Relaxed structures: P63mc BeO(11-20) on R-3m RbSmO2(10-14)

4 cells of BeO(11-20) on 3 of RbSmO2(10-14), with [0001] along [3-2-1-1]; the film is strained by +4.7% and −3.0% in the plane and −0.3% along its normal. The learned potential PET-MAD placed the film on the substrate, for up to three pairs of terminations. DFT then relaxed up to 6 Å on each side of the interface, with the rest of the substrate held and the rest of the film rigid, and the same atoms of each slab alone.

The interface (96 Be, 138 O, 21 Rb and 21 Sm atoms), relaxed in r2SCAN+rVV10:
276
Lattice="3.572 7.7012 0 -7.1441 7.7012 0 0 0 46.08" pbc="T T F"
Rb -3.563 5.52 6.639
Rb 0.009 5.52 6.639
Rb -3.563 13.222 6.639
O -5.361 7.98 6.891
O -1.789 7.98 6.891
O 1.783 7.98 6.891
Sm -0.003 1.642 7.131
Sm -3.575 9.343 7.131
Sm -0.003 9.343 7.131
O -1.786 3.217 7.236
O -5.358 10.918 7.236
O -1.786 10.918 7.236
O 0 1.85 9.287
O -3.572 9.552 9.287
O 0 9.552 9.287
Sm -1.788 3.369 9.494
Rb -5.354 7.115 9.508
Rb -1.782 7.115 9.508
Rb 1.79 7.115 9.508
Sm -5.36 11.07 9.494
Sm -1.788 11.07 9.494
O -3.573 4.831 9.779
O -0.001 4.831 9.779
O -3.573 12.532 9.779
O -1.786 3.377 11.81
O -5.358 11.078 11.81
O -1.786 11.078 11.81
Rb 0 1.074 12.049
Sm -3.572 4.925 12.049
Sm 0 4.924 12.049
Rb -3.572 8.775 12.049
Rb 0 8.775 12.049
Sm -3.572 12.626 12.049
O -5.358 6.472 12.289
O -1.786 6.472 12.289
O 1.786 6.472 12.289
O -3.572 5.034 14.422
O 0 5.034 14.422
O -3.572 12.735 14.422
Rb -1.786 2.731 14.662
Sm -5.358 6.581 14.662
Sm -1.786 6.581 14.662
Sm 1.786 6.581 14.662
Rb -5.358 10.432 14.662
Rb -1.786 10.432 14.662
O 0 0.428 14.901
O -3.572 8.129 14.901
O 0 8.129 14.901
O -5.358 6.69 17.035
O -1.786 6.69 17.035
O 1.786 6.69 17.035
Sm 0 0.537 17.274
Rb -3.572 4.388 17.274
Rb 0 4.387 17.274
Sm -3.572 8.238 17.274
Sm 0 8.238 17.274
Rb -3.572 12.089 17.274
O -1.786 2.085 17.513
O -5.358 9.786 17.513
O -1.786 9.786 17.513
O -0.013 0.623 19.647
O -3.562 8.349 19.623
O -0.002 8.342 19.646
Rb -1.76 6.014 19.815
Sm -1.789 2.147 19.89
Rb -5.38 6.065 19.949
Sm -5.357 9.869 19.899
Sm -1.781 9.885 19.893
Rb 1.76 6.085 20.01
O -0.022 11.444 20.136
O 0.033 3.711 20.187
O -3.58 11.469 20.235
O -1.837 2.282 22.198
O -5.303 9.908 22.183
O -1.75 10.023 22.214
Sm -3.502 3.848 22.426
O -1.789 5.277 22.399
Rb -3.526 7.715 22.396
Sm -0.06 3.755 22.48
Sm -3.578 11.419 22.551
Rb -0.176 7.749 22.821
Rb -7.129 7.726 22.858
O -1.886 13.109 22.912
O 1.742 4.952 23.243
Be -5.029 5.67 24.364
Be 1.351 5.283 24.737
O -4.11 4.483 24.947
O 0.145 2.699 25.017
O -4.704 7.096 24.972
O -2.985 10.983 25.027
O -0.291 5.254 25.052
O 2.003 6.654 25.121
O -2.449 8.425 25.088
O 1.421 9.119 25.141
Be -3.212 7.132 25.341
Be -3.476 9.56 25.301
Be -1.449 11.01 25.292
Be -0.626 1.438 25.362
Be -0.8 3.88 25.367
Be 1.006 7.703 25.461
O 0.124 0.457 26.346
Be 1.252 2.838 26.272
O 1.912 4.28 26.294
Be -3.248 4.738 26.318
Be -0.844 6.031 26.328
Be 3.018 6.639 26.342
Be -5.358 7.876 26.27
O -4.668 9.397 26.311
Be -3.605 11.875 26.312
O -1.978 3.677 26.404
O -2.547 6.193 26.381
O -0.217 7.524 26.415
Be -1.46 8.585 26.373
Be 0.869 9.928 26.389
O -0.799 10.068 26.385
O -2.942 13.287 26.401
Be -0.41 1.214 27.749
O 0.246 2.698 27.696
O -4.226 4.614 27.687
Be 1.373 5.058 27.653
O -0.323 5.25 27.716
O 2.013 6.557 27.736
O -4.789 7.168 27.686
O -2.446 8.462 27.726
O 1.456 9.105 27.739
Be -3.721 9.553 27.737
O -3.015 11.008 27.705
Be -1.955 13.404 27.651
Be -1.014 3.791 27.77
Be -3.12 6.977 27.751
Be 0.765 7.626 27.796
Be -1.35 10.854 27.753
Be 1.208 2.822 29.039
O 1.906 4.28 29.037
Be -3.275 4.74 29.044
Be 2.992 6.648 29.048
Be -5.345 7.934 29.037
O -4.68 9.421 29.048
Be -3.561 11.805 29.04
O 0.124 0.425 29.054
O -1.999 3.655 29.065
Be -0.875 6.016 29.054
O -2.562 6.199 29.057
O -0.222 7.505 29.075
Be -1.482 8.592 29.062
Be 0.906 9.878 29.067
O -0.775 10.057 29.057
O -2.881 13.276 29.058
Be -0.431 1.208 30.391
O 0.238 2.685 30.391
Be -1.027 3.774 30.391
O -4.227 4.61 30.391
Be 1.355 5.059 30.391
O -0.332 5.239 30.391
O 2.024 6.535 30.391
Be -3.11 6.984 30.391
O -4.797 7.164 30.391
Be 0.759 7.625 30.391
O -2.441 8.461 30.391
O 1.455 9.089 30.391
Be -3.706 9.55 30.391
Be -1.324 10.835 30.391
O -3.011 11.015 30.391
Be -1.92 13.4 30.391
O 0.115 0.425 31.731
Be 1.205 2.811 31.731
O -1.995 3.647 31.731
O 1.901 4.276 31.731
Be -3.26 4.737 31.731
Be -0.878 6.021 31.731
O -2.564 6.201 31.731
Be 2.991 6.662 31.731
O -0.209 7.498 31.731
Be -5.343 7.947 31.731
Be -1.474 8.587 31.731
O -4.674 9.423 31.731
Be 0.908 9.872 31.731
O -0.778 10.052 31.731
Be -3.557 11.797 31.731
O -2.888 13.274 31.731
Be -0.431 1.208 33.071
O 0.238 2.685 33.071
Be -1.027 3.774 33.071
O -4.227 4.61 33.071
Be 1.355 5.059 33.071
O -0.332 5.239 33.071
O 2.024 6.535 33.071
Be -3.11 6.984 33.071
O -4.797 7.164 33.071
Be 0.759 7.625 33.071
O -2.441 8.461 33.071
O 1.455 9.089 33.071
Be -3.706 9.55 33.071
Be -1.324 10.835 33.071
O -3.011 11.015 33.071
Be -1.92 13.4 33.071
O 0.115 0.425 34.411
Be 1.205 2.811 34.411
O -1.995 3.647 34.411
O 1.901 4.276 34.411
Be -3.26 4.737 34.411
Be -0.878 6.021 34.411
O -2.564 6.201 34.411
Be 2.991 6.662 34.411
O -0.209 7.498 34.411
Be -5.343 7.947 34.411
Be -1.474 8.587 34.411
O -4.674 9.423 34.411
Be 0.908 9.872 34.411
O -0.778 10.052 34.411
Be -3.557 11.797 34.411
O -2.888 13.274 34.411
Be -0.431 1.208 35.751
O 0.238 2.685 35.751
Be -1.027 3.774 35.751
O -4.227 4.61 35.751
Be 1.355 5.059 35.751
O -0.332 5.239 35.751
O 2.024 6.535 35.751
Be -3.11 6.984 35.751
O -4.797 7.164 35.751
Be 0.759 7.625 35.751
O -2.441 8.461 35.751
O 1.455 9.089 35.751
Be -3.706 9.55 35.751
Be -1.324 10.835 35.751
O -3.011 11.015 35.751
Be -1.92 13.4 35.751
O 0.114 0.43 37.081
Be 1.209 2.813 37.064
O -1.991 3.647 37.08
O 1.9 4.28 37.081
Be -3.256 4.739 37.064
Be -0.882 6.024 37.066
O -2.565 6.206 37.081
Be 2.995 6.664 37.064
O -0.205 7.497 37.08
Be -5.347 7.949 37.066
Be -1.47 8.589 37.064
O -4.67 9.423 37.08
Be 0.904 9.875 37.066
O -0.779 10.056 37.081
Be -3.561 11.8 37.066
O -2.884 13.273 37.08
O 0.243 2.686 38.44
O -4.222 4.611 38.44
O -0.334 5.234 38.439
O 2.029 6.536 38.44
O -4.799 7.16 38.439
O -2.436 8.462 38.44
O 1.453 9.085 38.439
O -3.012 11.01 38.439
Be -0.45 1.218 38.468
Be -1.016 3.762 38.473
Be 1.336 5.069 38.468
Be -3.129 6.994 38.468
Be 0.77 7.613 38.473
Be -3.695 9.538 38.473
Be -1.343 10.845 38.468
Be -1.909 13.388 38.473
Be -3.051 4.758 39.531
Be -1.012 6.179 39.534
Be -5.477 8.104 39.534
Be -1.265 8.608 39.531
Be 0.774 10.029 39.534
Be -5.73 10.534 39.531
Be -3.691 11.954 39.534
Be -3.944 14.384 39.531
O 0.133 0.397 39.714
O -2.033 3.622 39.716
O 1.919 4.248 39.714
O -2.546 6.173 39.714
O -0.247 7.472 39.716
O -4.712 9.398 39.716
O -0.76 10.023 39.714
O -2.926 13.248 39.716

The strained slab of P63mc BeO(11-20) alone (96 Be and 96 O atoms), relaxed in r2SCAN+rVV10:
192
Lattice="3.572 7.7012 0 -7.1441 7.7012 0 0 0 28" pbc="T T F"
O 0.194 2.537 6.678
O -0.311 5.085 6.681
O 1.98 6.387 6.678
O -4.776 7.01 6.681
O -2.484 8.313 6.679
O 1.475 8.935 6.681
O -2.99 10.861 6.681
O -0.698 12.163 6.679
Be -0.564 1.24 6.854
Be -0.822 3.673 6.852
Be 1.222 5.091 6.853
Be -3.243 7.017 6.854
Be 0.964 7.523 6.852
Be -3.501 9.449 6.852
Be -1.457 10.867 6.854
Be -1.715 13.299 6.852
Be 1.214 2.675 7.914
Be -3.25 4.6 7.914
Be -0.897 5.905 7.919
Be 3.001 6.525 7.914
Be -5.362 7.83 7.92
Be -1.464 8.451 7.914
Be 0.889 9.755 7.92
Be -3.576 11.68 7.92
O 0.112 0.298 7.954
O -1.991 3.526 7.95
O 1.898 4.148 7.954
O -2.567 6.074 7.954
O -0.205 7.377 7.95
O -4.67 9.302 7.95
O -0.781 9.925 7.954
O -2.884 13.152 7.95
Be -0.437 1.083 9.331
O 0.24 2.56 9.317
Be -1.029 3.651 9.332
Be 1.348 4.934 9.33
O -0.335 5.121 9.317
O 2.026 6.411 9.317
Be -3.117 6.859 9.331
O -4.8 7.046 9.318
Be 0.758 7.501 9.331
O -2.439 8.336 9.317
O 1.452 8.971 9.317
Be -3.707 9.427 9.332
Be -1.331 10.709 9.331
O -3.014 10.897 9.318
O -0.654 12.186 9.317
Be -1.921 13.277 9.332
Be 1.2 2.686 10.646
Be -3.265 4.611 10.646
Be -0.883 5.896 10.648
Be 2.986 6.536 10.646
Be -5.348 7.821 10.648
Be -1.479 8.461 10.646
Be 0.903 9.746 10.648
Be -3.562 11.672 10.648
O 0.116 0.301 10.652
O -1.998 3.526 10.651
O 1.902 4.152 10.652
O -2.563 6.077 10.652
O -0.212 7.376 10.651
O -4.677 9.301 10.651
O -0.777 9.927 10.652
O -2.891 13.152 10.651
Be -0.433 1.086 11.987
O 0.236 2.562 11.988
Be -1.029 3.651 11.988
Be 1.353 4.936 11.987
O -0.334 5.116 11.988
O 2.022 6.413 11.988
Be -3.112 6.862 11.987
O -4.799 7.041 11.988
Be 0.757 7.502 11.988
O -2.443 8.338 11.988
O 1.452 8.967 11.988
Be -3.708 9.427 11.988
Be -1.326 10.712 11.987
O -3.013 10.892 11.988
O -0.657 12.189 11.988
Be -1.922 13.278 11.988
O 0.113 0.303 13.328
Be 1.203 2.689 13.328
O -1.997 3.525 13.328
O 1.899 4.154 13.328
Be -3.262 4.614 13.328
Be -0.88 5.899 13.328
O -2.566 6.079 13.328
Be 2.989 6.539 13.328
O -0.211 7.375 13.328
Be -5.345 7.824 13.328
Be -1.476 8.465 13.328
O -4.676 9.301 13.328
Be 0.906 9.749 13.328
O -0.78 9.929 13.328
Be -3.559 11.675 13.328
O -2.89 13.151 13.328
Be -0.433 1.086 14.667
O 0.236 2.562 14.667
Be -1.029 3.651 14.668
Be 1.353 4.936 14.667
O -0.334 5.116 14.668
O 2.022 6.413 14.667
Be -3.112 6.862 14.667
O -4.799 7.041 14.668
Be 0.757 7.502 14.668
O -2.443 8.338 14.667
O 1.452 8.967 14.668
Be -3.708 9.427 14.668
Be -1.326 10.712 14.667
O -3.013 10.892 14.668
O -0.657 12.189 14.667
Be -1.922 13.278 14.668
O 0.113 0.303 16.007
Be 1.203 2.689 16.007
O -1.997 3.525 16.007
O 1.899 4.154 16.007
Be -3.262 4.614 16.007
Be -0.88 5.899 16.007
O -2.566 6.079 16.007
Be 2.989 6.539 16.007
O -0.211 7.375 16.007
Be -5.345 7.824 16.007
Be -1.476 8.465 16.007
O -4.676 9.301 16.007
Be 0.906 9.749 16.007
O -0.78 9.929 16.007
Be -3.559 11.675 16.007
O -2.89 13.151 16.007
Be -0.433 1.086 17.347
O 0.236 2.562 17.347
Be -1.029 3.651 17.347
Be 1.353 4.936 17.347
O -0.334 5.116 17.347
O 2.022 6.413 17.347
Be -3.112 6.862 17.347
O -4.799 7.041 17.347
Be 0.757 7.502 17.347
O -2.443 8.338 17.347
O 1.452 8.967 17.347
Be -3.708 9.427 17.347
Be -1.326 10.712 17.347
O -3.013 10.892 17.347
O -0.657 12.189 17.347
Be -1.922 13.278 17.347
O 0.112 0.307 18.677
Be 1.207 2.691 18.661
O -1.993 3.524 18.677
O 1.898 4.158 18.677
Be -3.258 4.616 18.661
Be -0.885 5.901 18.662
O -2.567 6.083 18.677
Be 2.993 6.541 18.661
O -0.207 7.375 18.677
Be -5.35 7.827 18.662
Be -1.472 8.467 18.661
O -4.672 9.3 18.677
Be 0.902 9.752 18.662
O -0.781 9.934 18.677
Be -3.564 11.677 18.662
O -2.886 13.151 18.677
O 0.241 2.563 20.037
O -0.336 5.112 20.035
O 2.027 6.414 20.037
O -4.801 7.037 20.035
O -2.438 8.339 20.037
O 1.45 8.962 20.035
O -3.015 10.888 20.035
O -0.652 12.19 20.037
Be -0.452 1.096 20.065
Be -1.018 3.639 20.07
Be 1.334 4.946 20.065
Be -3.131 6.872 20.065
Be 0.768 7.49 20.07
Be -3.697 9.415 20.07
Be -1.345 10.722 20.065
Be -1.911 13.266 20.07
Be -3.053 4.635 21.127
Be -1.014 6.056 21.131
Be -5.479 7.981 21.131
Be -1.267 8.486 21.127
Be 0.772 9.907 21.131
Be -5.732 10.411 21.127
Be -3.693 11.832 21.131
Be -3.946 14.262 21.127
O -2.035 3.499 21.313
O -2.549 6.05 21.311
O -0.249 7.35 21.313
O -7.014 7.976 21.311
O -4.714 9.275 21.313
O -0.763 9.901 21.311
O -5.228 11.826 21.311
O -2.928 13.126 21.313
